Relaxed crystal structures

LuBiO3 (Pna21), relaxed in r2SCAN:
{"group": "Pna2_1", "cell": {"a": 6.071, "b": 5.699, "c": 8.561}, "sites": [["Bi", "4a", 0.0585, 0.0098, 0.21], ["Lu", "4a", 0.0041, 0.5033, 0.9931], ["O", "4a", 0.4551, 0.1178, 0.2513], ["O", "4a", 0.3016, 0.6891, 0.0729], ["O", "4a", 0.3341, 0.6587, 0.4892]]}

Bi2SnO5 (C2/c), relaxed in r2SCAN:
{"group": "C2/c", "cell": {"a": 17.853, "b": 5.022, "c": 5.353, "beta": 88.76}, "sites": [["Bi", "8f", 0.1614, 0.2255, 0.1962], ["Sn", "4e", 0, 0.7931, 0.25], ["O", "8f", 0.0734, 0.9942, 1.0055], ["O", "8f", 0.2061, 0.8589, 0.3184], ["O", "4b", 0, 0.5, 0]]}

LuBiO3 (Pnma), relaxed in r2SCAN:
{"group": "Pnma", "cell": {"a": 6.122, "b": 8.282, "c": 5.682}, "sites": [["Bi", "4c", 0.0333, 0.25, -0.0122], ["Lu", "4b", 0, 0, 0.5], ["O", "4c", 0.4537, 0.25, 0.139], ["O", "8d", 0.3173, 0.0635, 0.6689]]}
